Relaxed structures: Ta2Pd

Films of Ta2Pd were cut with (001), (010), (100) or (110) faces. Each has the bulk's composition, and bare surfaces. Indices refer to the conventional cell of the ordered crystal (Fmmm). On the tetragonal axes of the simpler crystal in which Pd and Ta aren't told apart, (001) is of the type {110}, (010) is of the type {110}, (100) is of the type {001} and (110) is of the type {112}. The in-plane lattice was held at the bulk's, and all atoms relaxed.

The (001) surface of Ta2Pd (Fmmm), 12.8 Å film, relaxed in r2SCAN:
6
Lattice="2.8136 0.0001 0 -0.4518 2.7771 0 0 0 23.5647" pbc="T T F"
Ta 0 0 6.513
Pd 1.181 1.389 8.55
Ta 0 0 10.657
Ta 1.181 1.389 12.908
Pd 0 0 15.015
Ta 1.181 1.389 17.051

The (001) surface of Ta2Pd (Fmmm), 12.8 Å film, relaxed in PBEsol:
6
Lattice="2.7949 0.0083 0 -0.4407 2.76 0 0 0 23.5647" pbc="T T F"
Ta 0 0 6.548
Pd 1.177 1.384 8.57
Ta 0 0 10.659
Ta 1.177 1.384 12.906
Pd 0 0 14.995
Ta 1.177 1.384 17.016

The (010) surface of Ta2Pd (Fmmm), 12.8 Å film, relaxed in r2SCAN:
18
Lattice="3.6457 0 0 -1.8229 6.4257 0 0 0 23.6449" pbc="T T F"
Ta 0 2.164 6.464
Ta 1.823 4.262 6.464
Pd 1.823 0 6.622
Ta 1.823 2.102 8.551
Ta 0 4.323 8.551
Pd 0 0 8.681
Ta 0 2.105 10.748
Ta 1.823 4.321 10.748
Pd 1.823 0 10.77
Pd 0 0 12.875
Ta 1.823 2.105 12.897
Ta 0 4.321 12.897
Pd 1.823 0 14.964
Ta 0 2.102 15.094
Ta 1.823 4.323 15.094
Pd 0 0 17.023
Ta 1.823 2.164 17.181
Ta 0 4.262 17.181

The (010) surface of Ta2Pd (Fmmm), 12.8 Å film, relaxed in PBEsol:
18
Lattice="3.634 0 0 -1.817 6.3878 0 0 0 23.6449" pbc="T T F"
Ta 0 2.143 6.512
Ta 1.817 4.245 6.512
Pd 1.817 0 6.661
Ta 1.817 2.087 8.582
Ta 0 4.3 8.582
Pd 0 0 8.703
Pd 1.817 0 10.778
Ta 0 2.088 10.757
Ta 1.817 4.299 10.757
Pd 0 0 12.867
Ta 1.817 2.088 12.888
Ta 0 4.299 12.888
Pd 1.817 0 14.942
Ta 0 2.087 15.063
Ta 1.817 4.3 15.063
Pd 0 0 16.984
Ta 1.817 2.143 17.133
Ta 0 4.245 17.133

The (100) surface of Ta2Pd (Fmmm), 12.7 Å film, relaxed in r2SCAN:
21
Lattice="6.7737 -0.0041 0 -1.3539 4.0671 0 0 0 23.8631" pbc="T T F"
Pd -0.677 2.034 6.454
Ta 2.105 0.701 6.593
Ta 3.315 3.362 6.593
Pd 0 0 8.205
Ta 4.159 1.384 8.293
Ta 1.261 2.679 8.293
Ta 1.985 0.661 10.067
Pd -0.677 2.034 10.15
Ta 3.435 3.402 10.067
Pd 0 0 11.932
Ta 4.074 1.356 11.932
Ta 1.346 2.707 11.932
Pd -0.677 2.034 13.714
Ta 1.985 0.661 13.796
Ta 3.435 3.402 13.796
Ta 4.159 1.384 15.57
Ta 1.261 2.679 15.57
Pd 0 0 15.659
Ta 2.105 0.701 17.27
Ta 3.315 3.362 17.27
Pd -0.677 2.034 17.409

The (100) surface of Ta2Pd (Fmmm), 12.7 Å film, relaxed in PBEsol:
21
Lattice="6.7316 0.0025 0 -1.3415 4.03 0 0 0 23.8631" pbc="T T F"
Pd -0.671 2.015 6.471
Ta 2.074 0.69 6.6
Ta 3.316 3.342 6.6
Pd 0 0 8.219
Ta 4.133 1.376 8.297
Ta 1.257 2.657 8.297
Ta 1.97 0.656 10.072
Pd -0.671 2.015 10.147
Ta 3.421 3.377 10.072
Pd 0 0 11.932
Ta 4.055 1.35 11.932
Ta 1.335 2.683 11.932
Pd -0.671 2.015 13.716
Ta 1.97 0.656 13.791
Ta 3.421 3.377 13.791
Pd 0 0 15.644
Ta 4.133 1.376 15.567
Ta 1.257 2.657 15.567
Ta 2.074 0.69 17.263
Ta 3.316 3.342 17.263
Pd -0.671 2.015 17.392

The (110) surface of Ta2Pd (Fmmm), 13.8 Å film, relaxed in r2SCAN:
30
Lattice="12.8514 0 0 0 2.8136 0 0 0 25.413" pbc="T T F"
Pd 6.426 1.067 6.502
Ta 2.241 1.165 6.667
Ta 10.611 1.165 6.667
Pd 0 2.345 7.698
Ta 4.36 2.471 7.788
Ta 8.491 2.471 7.788
Ta 2.067 0.676 9.244
Ta 10.784 0.676 9.244
Pd 6.426 0.763 9.249
Pd 0 1.908 10.629
Ta 4.323 1.91 10.614
Ta 8.529 1.91 10.614
Ta 2.105 0.293 11.994
Pd 6.426 0.263 11.996
Ta 10.746 0.293 11.994
Ta 4.32 1.442 13.419
Ta 8.531 1.442 13.419
Pd 0 1.472 13.417
Ta 2.103 2.639 14.799
Pd 6.426 2.641 14.784
Ta 10.748 2.639 14.799
Pd 0 0.972 16.164
Ta 4.359 1.059 16.169
Ta 8.493 1.059 16.169
Ta 2.066 2.077 17.625
Ta 10.786 2.077 17.625
Pd 6.426 2.204 17.715
Ta 4.185 0.57 18.746
Ta 8.666 0.57 18.746
Pd 0 0.668 18.911

The (110) surface of Ta2Pd (Fmmm), 13.8 Å film, relaxed in PBEsol:
30
Lattice="12.7756 0 0 0 2.7949 0 0 0 25.413" pbc="T T F"
Pd 6.388 1.035 6.551
Ta 2.222 1.139 6.69
Ta 10.553 1.139 6.69
Pd 0 2.309 7.737
Ta 4.338 2.424 7.82
Ta 8.438 2.424 7.82
Ta 2.052 0.655 9.265
Pd 6.388 0.728 9.276
Ta 10.724 0.655 9.265
Pd 0 1.88 10.643
Ta 4.3 1.884 10.626
Ta 8.476 1.884 10.626
Ta 2.088 0.283 12.002
Pd 6.388 0.26 12.003
Ta 10.688 0.283 12.002
Ta 4.3 1.44 13.411
Ta 8.475 1.44 13.411
Pd 0 1.463 13.41
Ta 2.088 2.635 14.787
Pd 6.388 2.638 14.77
Ta 10.688 2.635 14.787
Pd 0 0.996 16.137
Ta 4.336 1.069 16.148
Ta 8.439 1.069 16.148
Ta 2.05 2.094 17.593
Ta 10.726 2.094 17.593
Pd 6.388 2.209 17.676
Ta 4.165 0.584 18.723
Ta 8.61 0.584 18.723
Pd 0 0.688 18.862
